Relaxed structures from a DFT study of the reaction SiHCl3(g) → SiHCl2* + Cl* (dissociative adsorption; the two halves go to the two atoms of one dimer) at whichever two nearby dimer atoms give the lowest path (bare Ge and bare Ge) on clean Ge(001)-2×1

They can include metastable forms and reference structures, such as a clean host or a free molecule. Learned potentials proposed many of the starting structures, and made any amorphous part.

A slab (Cl3Ge112H33Si), relaxed in r2SCAN+rVV10 with the first 64 atoms held:
149
Lattice="16.001 0 0 0 16.001 0 0 0 27.5" pbc="T T F"
H 2 0.829 6
H 6 0.829 6
H 10.001 0.829 6
H 14.001 0.829 6
H 2 3.171 6
H 6 3.171 6
H 10.001 3.171 6
H 14.001 3.171 6
H 2 4.829 6
H 6 4.829 6
H 10.001 4.829 6
H 14.001 4.829 6
H 2 7.171 6
H 6 7.171 6
H 10.001 7.171 6
H 14.001 7.171 6
H 2 8.83 6
H 6 8.83 6
H 10.001 8.83 6
H 14.001 8.83 6
H 2 11.172 6
H 6 11.172 6
H 10.001 11.172 6
H 14.001 11.172 6
H 2 12.83 6
H 6 12.83 6
H 10.001 12.83 6
H 14.001 12.83 6
H 2 15.172 6
H 6 15.172 6
H 10.001 15.172 6
H 14.001 15.172 6
Ge 2 2 7
Ge 6 2 7
Ge 10.001 2 7
Ge 14.001 2 7
Ge 2 6 7
Ge 6 6 7
Ge 10.001 6 7
Ge 14.001 6 7
Ge 2 10.001 7
Ge 6 10.001 7
Ge 10.001 10.001 7
Ge 14.001 10.001 7
Ge 2 14.001 7
Ge 6 14.001 7
Ge 10.001 14.001 7
Ge 14.001 14.001 7
Ge 0 2 8.414
Ge 4 2 8.414
Ge 8.001 2 8.414
Ge 12.001 2 8.414
Ge 0 6 8.414
Ge 4 6 8.414
Ge 8.001 6 8.414
Ge 12.001 6 8.414
Ge 0 10.001 8.414
Ge 4 10.001 8.414
Ge 8.001 10.001 8.414
Ge 12.001 10.001 8.414
Ge 0 14.001 8.414
Ge 4 14.001 8.414
Ge 8.001 14.001 8.414
Ge 12.001 14.001 8.414
Ge 4.066 0 9.824
Ge 7.989 0 9.825
Ge 12.066 0 9.823
Ge 15.99 0 9.824
Ge 4.013 4 9.825
Ge 7.935 4.001 9.825
Ge 12.012 3.999 9.822
Ge 15.937 4 9.822
Ge 4.064 8 9.825
Ge 7.987 8.001 9.825
Ge 12.063 8 9.822
Ge 15.99 8.001 9.824
Ge 4.013 12 9.825
Ge 7.935 12 9.825
Ge 12.012 12.002 9.822
Ge 15.937 12.002 9.822
Ge 2.035 0.001 11.144
Ge 10.035 0.001 11.144
Ge 1.966 4 11.143
Ge 9.968 3.998 11.144
Ge 2.034 8.001 11.147
Ge 10.033 8.001 11.143
Ge 1.966 12 11.143
Ge 9.968 12.002 11.144
Ge 6.033 0 11.332
Ge 14.033 0 11.327
Ge 5.969 4.003 11.334
Ge 13.968 3.997 11.323
Ge 6.031 8.001 11.333
Ge 14.031 8 11.324
Ge 5.969 11.999 11.334
Ge 13.968 12.004 11.323
Ge 2.001 2.001 12.534
Ge 10.002 1.999 12.536
Ge 1.997 5.998 12.534
Ge 9.997 5.998 12.529
Ge 1.997 10.003 12.536
Ge 9.997 10.003 12.531
Ge 2.001 14 12.532
Ge 10.002 14.002 12.534
Ge 6.001 2.001 12.793
Ge 14.002 1.999 12.786
Ge 5.998 6.003 12.799
Ge 13.994 5.997 12.779
Ge 5.998 9.998 12.797
Ge 13.993 10.004 12.778
Ge 6.001 14 12.794
Ge 14.002 14.002 12.788
Ge 3.914 1.873 14.13
Ge 11.919 1.869 14.128
Ge 0.086 2.128 14.127
Ge 8.089 2.129 14.131
Ge 0.073 5.862 14.117
Ge 8.095 5.866 14.121
Ge 3.907 6.132 14.134
Ge 11.913 6.134 14.119
Ge 3.908 9.871 14.135
Ge 11.914 9.868 14.119
Ge 0.071 10.137 14.118
Ge 8.093 10.133 14.123
Ge 0.088 13.871 14.125
Ge 8.09 13.871 14.13
Ge 3.913 14.131 14.129
Ge 11.917 14.133 14.126
Ge 0.986 -0.001 14.913
Ge 8.99 -0.001 14.917
Ge 3.012 4.002 14.918
Ge 11.022 4.002 14.904
Ge 0.951 8 14.886
Ge 8.984 7.999 14.935
Ge 3.012 12.001 14.917
Ge 11.022 12 14.904
Ge 3.376 0.001 15.742
Ge 11.382 0 15.743
Ge 0.617 4.001 15.74
Ge 8.637 4.003 15.738
Ge 3.325 8.002 15.73
Ge 11.4 8.001 15.745
Ge 0.617 11.999 15.74
Ge 8.636 11.997 15.738
H 8.302 7.987 17.018
Cl 6.068 6.325 17.676
Cl 6.08 9.662 17.683
Si 7.175 7.989 17.994
Cl 7.95 7.981 19.86

A slab (Cl3Ge112H33Si), relaxed in r2SCAN+rVV10 with the first 64 atoms held:
149
Lattice="16.001 0 0 0 16.001 0 0 0 27.5" pbc="T T F"
H 2 0.829 6
H 6 0.829 6
H 10.001 0.829 6
H 14.001 0.829 6
H 2 3.171 6
H 6 3.171 6
H 10.001 3.171 6
H 14.001 3.171 6
H 2 4.829 6
H 6 4.829 6
H 10.001 4.829 6
H 14.001 4.829 6
H 2 7.171 6
H 6 7.171 6
H 10.001 7.171 6
H 14.001 7.171 6
H 2 8.83 6
H 6 8.83 6
H 10.001 8.83 6
H 14.001 8.83 6
H 2 11.172 6
H 6 11.172 6
H 10.001 11.172 6
H 14.001 11.172 6
H 2 12.83 6
H 6 12.83 6
H 10.001 12.83 6
H 14.001 12.83 6
H 2 15.172 6
H 6 15.172 6
H 10.001 15.172 6
H 14.001 15.172 6
Ge 2 2 7
Ge 6 2 7
Ge 10.001 2 7
Ge 14.001 2 7
Ge 2 6 7
Ge 6 6 7
Ge 10.001 6 7
Ge 14.001 6 7
Ge 2 10.001 7
Ge 6 10.001 7
Ge 10.001 10.001 7
Ge 14.001 10.001 7
Ge 2 14.001 7
Ge 6 14.001 7
Ge 10.001 14.001 7
Ge 14.001 14.001 7
Ge 0 2 8.414
Ge 4 2 8.414
Ge 8.001 2 8.414
Ge 12.001 2 8.414
Ge 0 6 8.414
Ge 4 6 8.414
Ge 8.001 6 8.414
Ge 12.001 6 8.414
Ge 0 10.001 8.414
Ge 4 10.001 8.414
Ge 8.001 10.001 8.414
Ge 12.001 10.001 8.414
Ge 0 14.001 8.414
Ge 4 14.001 8.414
Ge 8.001 14.001 8.414
Ge 12.001 14.001 8.414
Ge 4.062 0 9.824
Ge 7.989 0 9.824
Ge 12.065 0 9.824
Ge 4.014 4.001 9.824
Ge 7.938 4.001 9.824
Ge 12.014 3.999 9.825
Ge 15.938 4.002 9.823
Ge 4.063 8 9.826
Ge 7.989 8.001 9.825
Ge 12.065 8 9.825
Ge 15.99 8 9.826
Ge 4.013 12.001 9.824
Ge 7.937 12.001 9.823
Ge 12.012 12.001 9.824
Ge 15.936 12.002 9.822
Ge 15.985 15.999 9.821
Ge 1.968 4.001 11.143
Ge 9.969 3.996 11.145
Ge 2.033 7.996 11.15
Ge 10.034 7.996 11.146
Ge 1.966 12.001 11.142
Ge 9.967 11.996 11.145
Ge 2.026 15.996 11.139
Ge 10.034 15.999 11.145
Ge 6.032 0.002 11.327
Ge 14.033 0.001 11.33
Ge 5.971 4.005 11.329
Ge 13.972 4 11.328
Ge 6.032 8.001 11.331
Ge 14.034 8 11.331
Ge 5.97 12.004 11.329
Ge 13.969 12.004 11.328
Ge 1.996 1.994 12.517
Ge 10.002 1.996 12.537
Ge 2.009 5.996 12.544
Ge 10.003 5.995 12.534
Ge 1.995 10.002 12.53
Ge 9.998 9.996 12.537
Ge 2.001 13.999 12.534
Ge 10.001 13.996 12.532
Ge 6.004 2.003 12.784
Ge 14.009 2.002 12.79
Ge 6.006 6.004 12.797
Ge 14.007 5.998 12.792
Ge 6.003 10.004 12.788
Ge 13.997 10.004 12.786
Ge 6.002 14.004 12.791
Ge 14.002 14.003 12.792
Ge 3.902 1.88 14.088
Ge 11.921 1.873 14.126
Ge 0.097 2.135 14.128
Ge 8.085 2.131 14.132
Ge 0.092 5.861 14.134
Ge 8.094 5.869 14.132
Ge 3.92 6.146 14.136
Ge 11.919 6.131 14.126
Ge 3.911 9.896 14.116
Ge 11.913 9.875 14.128
Ge 0.08 10.138 14.123
Ge 8.085 10.129 14.133
Ge 0.09 13.875 14.13
Ge 8.09 13.873 14.126
Ge 3.916 14.147 14.13
Ge 11.914 14.133 14.127
Ge 0.995 0.004 14.912
Ge 8.988 0.004 14.913
Ge 3.039 4.007 14.935
Ge 11.022 4.002 14.91
Ge 0.973 8.005 14.895
Ge 8.988 8.001 14.919
Ge 3.012 12.021 14.916
Ge 11.014 12.005 14.915
Ge 3.386 0.029 15.731
Ge 11.379 0.004 15.739
Ge 8.634 3.999 15.745
Ge 3.353 8.034 15.72
Ge 11.38 8.002 15.74
Ge 0.621 12.003 15.742
Ge 8.623 12.004 15.742
Ge 0.63 3.997 15.763
Cl 4.807 3.488 17.49
Cl 6.274 6.468 17.58
H 3.472 5.965 18.051
Si 4.767 5.347 18.35
Cl 5.019 5.146 20.349

A slab (Cl3Ge112H33Si), relaxed in r2SCAN+rVV10 with the first 64 atoms held:
149
Lattice="16.001 0 0 0 16.001 0 0 0 27.5" pbc="T T F"
H 2 0.829 6
H 6 0.829 6
H 10.001 0.829 6
H 14.001 0.829 6
H 2 3.171 6
H 6 3.171 6
H 10.001 3.171 6
H 14.001 3.171 6
H 2 4.829 6
H 6 4.829 6
H 10.001 4.829 6
H 14.001 4.829 6
H 2 7.171 6
H 6 7.171 6
H 10.001 7.171 6
H 14.001 7.171 6
H 2 8.83 6
H 6 8.83 6
H 10.001 8.83 6
H 14.001 8.83 6
H 2 11.172 6
H 6 11.172 6
H 10.001 11.172 6
H 14.001 11.172 6
H 2 12.83 6
H 6 12.83 6
H 10.001 12.83 6
H 14.001 12.83 6
H 2 15.172 6
H 6 15.172 6
H 10.001 15.172 6
H 14.001 15.172 6
Ge 2 2 7
Ge 6 2 7
Ge 10.001 2 7
Ge 14.001 2 7
Ge 2 6 7
Ge 6 6 7
Ge 10.001 6 7
Ge 14.001 6 7
Ge 2 10.001 7
Ge 6 10.001 7
Ge 10.001 10.001 7
Ge 14.001 10.001 7
Ge 2 14.001 7
Ge 6 14.001 7
Ge 10.001 14.001 7
Ge 14.001 14.001 7
Ge 0 2 8.414
Ge 4 2 8.414
Ge 8.001 2 8.414
Ge 12.001 2 8.414
Ge 0 6 8.414
Ge 4 6 8.414
Ge 8.001 6 8.414
Ge 12.001 6 8.414
Ge 0 10.001 8.414
Ge 4 10.001 8.414
Ge 8.001 10.001 8.414
Ge 12.001 10.001 8.414
Ge 0 14.001 8.414
Ge 4 14.001 8.414
Ge 8.001 14.001 8.414
Ge 12.001 14.001 8.414
Ge 4.064 0 9.825
Ge 7.988 0 9.826
Ge 12.062 0 9.825
Ge 15.987 0 9.825
Ge 4.013 4 9.824
Ge 7.938 4 9.824
Ge 12.016 3.998 9.822
Ge 15.938 4.001 9.824
Ge 4.063 8.001 9.823
Ge 7.987 8.001 9.823
Ge 12.063 8.001 9.822
Ge 15.988 8.001 9.825
Ge 4.013 12.001 9.825
Ge 7.938 12.001 9.825
Ge 12.015 12.001 9.823
Ge 15.937 12.001 9.824
Ge 2.032 0.001 11.144
Ge 1.968 4.001 11.146
Ge 9.973 3.992 11.139
Ge 2.033 8.001 11.146
Ge 10.033 7.999 11.142
Ge 1.967 12 11.145
Ge 9.972 12.002 11.144
Ge 10.032 15.999 11.15
Ge 6.032 0.001 11.331
Ge 14.029 0 11.332
Ge 5.969 4 11.329
Ge 13.97 4 11.33
Ge 6.03 8.002 11.327
Ge 14.03 8.001 11.328
Ge 5.969 12.003 11.33
Ge 13.969 12.001 11.33
Ge 1.999 2 12.535
Ge 9.998 1.999 12.54
Ge 2.001 6.001 12.535
Ge 9.999 5.991 12.517
Ge 1.999 10.001 12.537
Ge 9.996 10.002 12.528
Ge 2 14.001 12.532
Ge 10 13.998 12.538
Ge 6.001 2.002 12.792
Ge 13.999 2.001 12.792
Ge 5.999 6.001 12.787
Ge 13.998 6.001 12.79
Ge 5.999 10.002 12.787
Ge 13.997 10 12.79
Ge 6.001 14.002 12.794
Ge 13.998 14.001 12.794
Ge 3.913 1.873 14.129
Ge 11.912 1.875 14.133
Ge 0.086 2.128 14.13
Ge 8.084 2.135 14.137
Ge 0.086 5.871 14.128
Ge 8.1 5.87 14.097
Ge 3.915 6.132 14.13
Ge 11.904 6.133 14.118
Ge 3.914 9.875 14.13
Ge 11.905 9.876 14.123
Ge 0.084 10.129 14.13
Ge 8.093 10.139 14.11
Ge 0.088 13.871 14.127
Ge 8.088 13.871 14.134
Ge 3.911 14.133 14.127
Ge 11.911 14.13 14.134
Ge 0.986 -0.001 14.915
Ge 8.986 0.003 14.92
Ge 3.014 4.003 14.915
Ge 11.009 4.006 14.913
Ge 0.983 8 14.916
Ge 8.96 8.005 14.941
Ge 3.013 12.004 14.915
Ge 11.008 12 14.92
Ge 3.376 0.002 15.741
Ge 11.377 0.003 15.744
Ge 0.624 4 15.742
Ge 8.619 4.019 15.737
Ge 3.374 8.004 15.743
Ge 11.392 8.003 15.741
Ge 0.623 12.001 15.741
Ge 8.617 11.992 15.747
Cl 7.416 7.919 17.432
H 9.851 6.596 18.219
Si 8.927 7.578 18.792
Cl 9.86 9.335 19.158
Cl 8.086 6.857 20.486

A slab (Cl3Ge112H33Si), relaxed in r2SCAN+rVV10 with the first 64 atoms held:
149
Lattice="16.001 0 0 0 16.001 0 0 0 27.5" pbc="T T F"
H 2 0.829 6
H 6 0.829 6
H 10.001 0.829 6
H 14.001 0.829 6
H 2 3.171 6
H 6 3.171 6
H 10.001 3.171 6
H 14.001 3.171 6
H 2 4.829 6
H 6 4.829 6
H 10.001 4.829 6
H 14.001 4.829 6
H 2 7.171 6
H 6 7.171 6
H 10.001 7.171 6
H 14.001 7.171 6
H 2 8.83 6
H 6 8.83 6
H 10.001 8.83 6
H 14.001 8.83 6
H 2 11.172 6
H 6 11.172 6
H 10.001 11.172 6
H 14.001 11.172 6
H 2 12.83 6
H 6 12.83 6
H 10.001 12.83 6
H 14.001 12.83 6
H 2 15.172 6
H 6 15.172 6
H 10.001 15.172 6
H 14.001 15.172 6
Ge 2 2 7
Ge 6 2 7
Ge 10.001 2 7
Ge 14.001 2 7
Ge 2 6 7
Ge 6 6 7
Ge 10.001 6 7
Ge 14.001 6 7
Ge 2 10.001 7
Ge 6 10.001 7
Ge 10.001 10.001 7
Ge 14.001 10.001 7
Ge 2 14.001 7
Ge 6 14.001 7
Ge 10.001 14.001 7
Ge 14.001 14.001 7
Ge 0 2 8.414
Ge 4 2 8.414
Ge 8.001 2 8.414
Ge 12.001 2 8.414
Ge 0 6 8.414
Ge 4 6 8.414
Ge 8.001 6 8.414
Ge 12.001 6 8.414
Ge 0 10.001 8.414
Ge 4 10.001 8.414
Ge 8.001 10.001 8.414
Ge 12.001 10.001 8.414
Ge 0 14.001 8.414
Ge 4 14.001 8.414
Ge 8.001 14.001 8.414
Ge 12.001 14.001 8.414
Ge 4.065 0 9.824
Ge 7.993 0.002 9.832
Ge 12.063 0 9.828
Ge 15.987 0.001 9.828
Ge 4.014 3.999 9.824
Ge 7.934 3.997 9.821
Ge 12.014 3.996 9.819
Ge 15.944 3.998 9.819
Ge 4.063 8.001 9.825
Ge 7.975 8.003 9.82
Ge 12.048 8.001 9.823
Ge 15.991 8.002 9.824
Ge 4.016 12.001 9.824
Ge 7.939 12.001 9.825
Ge 12.016 12.003 9.82
Ge 15.944 12.002 9.821
Ge 2.034 0 11.146
Ge 1.97 3.999 11.145
Ge 9.97 3.995 11.131
Ge 2.033 8 11.148
Ge 10.013 8.006 11.141
Ge 1.972 12 11.145
Ge 9.976 12.001 11.141
Ge 10.038 0.008 11.164
Ge 6.031 0.001 11.333
Ge 14.028 0.001 11.335
Ge 5.968 4.001 11.33
Ge 13.976 3.989 11.316
Ge 6.027 8 11.338
Ge 14.022 8.001 11.313
Ge 5.971 11.998 11.332
Ge 13.974 12.009 11.321
Ge 2 2 12.537
Ge 1.996 5.997 12.535
Ge 9.942 5.991 12.492
Ge 2.001 10.003 12.537
Ge 9.961 10.01 12.521
Ge 1.999 14 12.534
Ge 9.993 13.996 12.541
Ge 9.998 2.017 12.555
Ge 5.997 2.002 12.792
Ge 14 2.003 12.798
Ge 6 5.994 12.798
Ge 14.027 5.995 12.757
Ge 6.004 10.005 12.8
Ge 14.027 10.003 12.768
Ge 5.996 14 12.793
Ge 14.003 13.999 12.797
Ge 11.897 6.009 14.002
Ge 3.911 1.874 14.132
Ge 0.087 2.132 14.132
Ge 8.077 2.142 14.144
Ge 0.087 5.869 14.13
Ge 8.099 5.861 14.111
Ge 3.909 6.132 14.131
Ge 3.913 9.867 14.134
Ge 11.918 9.993 14.063
Ge 0.092 10.128 14.132
Ge 8.103 10.129 14.121
Ge 0.089 13.868 14.132
Ge 8.08 13.872 14.137
Ge 3.909 14.129 14.131
Ge 11.913 14.143 14.135
Ge 11.917 1.872 14.151
Ge 0.987 0 14.916
Ge 8.98 0.007 14.913
Ge 3.008 4.004 14.919
Ge 0.982 7.997 14.921
Ge 3.01 11.996 14.918
Ge 10.967 3.97 14.971
Ge 10.954 12.055 14.952
Ge 8.68 7.99 15.209
Ge 11.185 7.985 15.266
Ge 3.376 0.001 15.744
Ge 11.368 0.002 15.747
Ge 0.613 4.002 15.752
Ge 8.566 4.018 15.778
Ge 3.377 7.998 15.758
Ge 0.617 11.997 15.75
Ge 8.569 11.993 15.765
Cl 8.091 7.977 17.33
Cl 14.163 7.979 17.284
Si 12.121 7.682 17.416
Cl 11.789 5.729 17.988
H 11.637 8.543 18.513

A slab (Cl3Ge112H33Si), relaxed in r2SCAN+rVV10 with the first 64 atoms held:
149
Lattice="16.001 0 0 0 16.001 0 0 0 27.5" pbc="T T F"
H 2 0.829 6
H 6 0.829 6
H 10.001 0.829 6
H 14.001 0.829 6
H 2 3.171 6
H 6 3.171 6
H 10.001 3.171 6
H 14.001 3.171 6
H 2 4.829 6
H 6 4.829 6
H 10.001 4.829 6
H 14.001 4.829 6
H 2 7.171 6
H 6 7.171 6
H 10.001 7.171 6
H 14.001 7.171 6
H 2 8.83 6
H 6 8.83 6
H 10.001 8.83 6
H 14.001 8.83 6
H 2 11.172 6
H 6 11.172 6
H 10.001 11.172 6
H 14.001 11.172 6
H 2 12.83 6
H 6 12.83 6
H 10.001 12.83 6
H 14.001 12.83 6
H 2 15.172 6
H 6 15.172 6
H 10.001 15.172 6
H 14.001 15.172 6
Ge 2 2 7
Ge 6 2 7
Ge 10.001 2 7
Ge 14.001 2 7
Ge 2 6 7
Ge 6 6 7
Ge 10.001 6 7
Ge 14.001 6 7
Ge 2 10.001 7
Ge 6 10.001 7
Ge 10.001 10.001 7
Ge 14.001 10.001 7
Ge 2 14.001 7
Ge 6 14.001 7
Ge 10.001 14.001 7
Ge 14.001 14.001 7
Ge 0 2 8.414
Ge 4 2 8.414
Ge 8.001 2 8.414
Ge 12.001 2 8.414
Ge 0 6 8.414
Ge 4 6 8.414
Ge 8.001 6 8.414
Ge 12.001 6 8.414
Ge 0 10.001 8.414
Ge 4 10.001 8.414
Ge 8.001 10.001 8.414
Ge 12.001 10.001 8.414
Ge 0 14.001 8.414
Ge 4 14.001 8.414
Ge 8.001 14.001 8.414
Ge 12.001 14.001 8.414
Ge 4.049 0.004 9.816
Ge 7.979 0.001 9.82
Ge 15.987 0.002 9.819
Ge 4.018 4.002 9.832
Ge 7.943 4 9.833
Ge 12.012 3.995 9.827
Ge 15.939 4.001 9.824
Ge 4.052 7.996 9.819
Ge 7.98 8.002 9.826
Ge 12.053 8.007 9.833
Ge 15.987 7.999 9.824
Ge 4.012 12.001 9.822
Ge 7.956 12 9.824
Ge 12.039 12.003 9.811
Ge 15.943 12.001 9.824
Ge 12.058 15.997 9.826
Ge 2.026 0.003 11.146
Ge 10.016 0.004 11.147
Ge 1.968 4.005 11.148
Ge 2.029 7.997 11.149
Ge 1.972 11.997 11.149
Ge 10.004 11.989 11.127
Ge 9.975 4.006 11.16
Ge 10.011 7.989 11.162
Ge 6.015 0.023 11.312
Ge 14.034 0.005 11.322
Ge 5.978 4.016 11.346
Ge 13.97 4.006 11.327
Ge 6.014 7.973 11.318
Ge 14.032 7.995 11.324
Ge 5.981 11.995 11.316
Ge 13.979 11.996 11.333
Ge 1.999 2.002 12.536
Ge 2.001 6.001 12.547
Ge 2.001 9.998 12.541
Ge 10.068 10.019 12.535
Ge 2.002 14.002 12.532
Ge 10.077 13.98 12.51
Ge 10.017 1.993 12.552
Ge 9.978 5.993 12.553
Ge 5.947 14.015 12.745
Ge 5.992 2.005 12.796
Ge 14.007 2.004 12.781
Ge 6.02 6.007 12.835
Ge 13.979 6 12.789
Ge 5.954 9.985 12.755
Ge 13.998 9.987 12.783
Ge 14.02 14.013 12.776
Ge 8.065 9.871 14.026
Ge 8.051 14.049 14.045
Ge 3.905 1.883 14.136
Ge 11.936 1.887 14.141
Ge 0.083 2.133 14.129
Ge 8.079 2.174 14.142
Ge 0.067 5.869 14.121
Ge 8.133 5.931 14.148
Ge 11.9 6.166 14.134
Ge 11.93 9.81 14.135
Ge 3.906 9.862 14.148
Ge 0.077 10.131 14.119
Ge 0.092 13.872 14.126
Ge 3.9 14.14 14.14
Ge 11.942 14.147 14.11
Ge 3.915 6.145 14.15
Ge 0.981 0.005 14.915
Ge 9.091 0.093 14.921
Ge 3.007 4.017 14.924
Ge 11.015 4.023 14.897
Ge 0.962 7.999 14.901
Ge 3.016 11.999 14.916
Ge 8.918 11.956 14.884
Ge 11.429 11.987 15.173
Ge 8.874 7.964 15.351
Ge 0.611 4.006 15.742
Ge 8.64 4.036 15.735
Ge 0.619 11.997 15.74
Ge 3.37 0.014 15.754
Ge 3.342 8.004 15.768
Ge 11.42 8 15.82
Ge 11.464 15.997 15.754
Cl 11.758 12.022 17.341
Si 7.6 8.161 17.36
Cl 6.494 9.916 17.363
Cl 6.277 6.586 17.528
H 8.377 8.18 18.618
